Relaxed structures: CuAgZnBr4

The Ag and Zn atoms of CuAgZnBr4 were arranged in different patterns on the sites that they share. All patterns used one cell of 21 atoms with 6 of these sites, and the atoms and the lattice relaxed.

CuAgZnBr4 (P1), relaxed in r2SCAN (VASP):
21
Lattice="-0.0019 -5.6969 -5.5479 -6.204 0.0011 -5.5512 6.1981 5.6968 -5.5458" pbc="T T T"
Br -1.692 -1.359 -12.571
Br 1.676 1.359 -12.571
Ag -0.005 -2.843 -11.1
Cu 3.092 0.005 -11.092
Ag -0.005 2.854 -11.1
Br -1.683 -4.339 -9.623
Br -4.522 -1.361 -9.622
Br 1.679 -1.362 -9.619
Br -1.683 1.359 -9.623
Br 4.518 1.358 -9.62
Br 1.678 4.336 -9.62
Zn -3.102 -2.851 -8.326
Zn -3.103 2.846 -8.326
Zn 3.098 2.845 -8.323
Br -1.689 -1.359 -7.023
Br -4.523 1.359 -7.025
Br 1.679 1.358 -7.022
Br 4.512 4.337 -7.021
Ag -0.002 -2.843 -5.551
Cu -3.106 0.006 -5.546
Cu 3.095 0.005 -5.543

CuAgZnBr4 (P1), relaxed in PBEsol (VASP):
21
Lattice="0.0001 -5.6453 -5.4752 -6.0874 0.0005 -5.4757 6.0854 5.6441 -5.474" pbc="T T T"
Br -1.631 -1.331 -12.403
Br 1.628 1.331 -12.401
Ag -0.002 2.823 -10.951
Cu 3.042 -0.001 -10.949
Br -1.63 -4.314 -9.499
Br -4.458 -1.332 -9.498
Br 1.629 -1.333 -9.498
Br -1.631 1.331 -9.498
Br 4.456 1.331 -9.498
Br 1.628 4.312 -9.497
Zn -3.044 -2.823 -8.213
Zn 3.042 2.822 -8.212
Br -1.63 -1.331 -6.928
Br -4.458 1.332 -6.927
Br 1.629 1.331 -6.926
Br 4.456 4.313 -6.927
Ag -0.001 -2.822 -5.476
Cu -3.044 0 -5.475
Cu 3.043 -0.001 -5.474
Ag -0.001 2.823 -5.476
Zn 3.043 2.822 -2.737

CuAgZnBr4 (P1), P1 order with 67% unlike pairs, relaxed in PBEsol (VASP):
21
Lattice="-0.0083 -5.6477 -5.6193 -5.8262 0.0065 -5.6341 5.8275 5.6721 -5.6375" pbc="T T T"
Zn -2.828 -2.668 -14.091
Br -1.423 -1.323 -12.683
Br 1.477 1.458 -12.55
Zn -0.037 2.997 -11.311
Cu 3.059 0.06 -11.199
Br -1.443 1.497 -9.953
Br 1.359 4.377 -9.939
Br -4.276 -1.288 -9.753
Br 1.574 -1.276 -9.804
Br 4.525 1.237 -9.768
Br -1.724 -4.406 -9.667
Ag 2.779 2.669 -8.456
Zn -2.971 -2.774 -8.4
Br -4.221 1.418 -7.292
Br -1.549 -1.295 -7.136
Br 4.411 4.346 -7.086
Br 1.296 1.091 -7.024
Ag 0.025 -2.831 -5.662
Cu -3.014 0.032 -5.719
Cu 2.913 -0.01 -5.68
Ag -0.006 2.692 -5.451

CuAgZnBr4 (P1), P1 order with 50% unlike pairs, relaxed in r2SCAN (VASP):
21
Lattice="0.2076 -6.126 -5.9422 -5.4831 -0.0315 -5.6766 5.5942 5.7309 -5.7636" pbc="T T T"
Br 1.584 1.199 -13.084
Br -1.15 -1.798 -13.01
Zn 0.197 2.596 -11.666
Cu -2.478 -1.037 -11.244
Cu 2.544 0.026 -11.246
Br -1.009 1.012 -10.308
Br 1.685 -1.953 -10.236
Br 1.44 4.085 -10.147
Br 4.2 1.199 -9.982
Ag -2.519 -2.861 -9.116
Zn 2.812 2.67 -8.699
Ag -2.524 2.134 -8.464
Br 4.182 4.103 -7.254
Br -1.139 -1.502 -7.221
Br 1.359 1.379 -7.237
Br 1.197 -4.802 -7.136
Cu -2.464 0.213 -6.416
Zn 0.1 2.857 -5.762
Ag 0.798 -2.765 -5.609
Br -1.384 1.41 -4.486
Br 1.304 -0.789 -4.013

CuAgZnBr4 (P1), P1 order with 50% unlike pairs, relaxed in PBEsol (VASP):
21
Lattice="0.1869 -5.972 -5.8291 -5.4412 -0.0228 -5.5945 5.5393 5.626 -5.6767" pbc="T T T"
Br 1.532 1.178 -12.899
Br -1.162 -1.706 -12.807
Zn 0.168 2.556 -11.455
Cu 2.59 0.014 -11.134
Cu -2.487 -0.947 -11.05
Br -1.03 0.987 -10.088
Br 1.649 -1.861 -10.042
Br 1.436 4.055 -9.994
Br 4.196 1.198 -9.856
Ag -2.598 -2.783 -8.983
Zn 2.789 2.631 -8.563
Ag -2.525 2.171 -8.325
Br -1.138 -1.481 -7.15
Br 1.364 1.307 -7.121
Br 4.109 4.078 -7.089
Br 1.178 -4.676 -7.018
Cu -2.424 0.227 -6.309
Zn 0.096 2.795 -5.679
Ag 0.76 -2.659 -5.525
Br -1.395 1.374 -4.397
Br 1.235 -0.733 -3.919
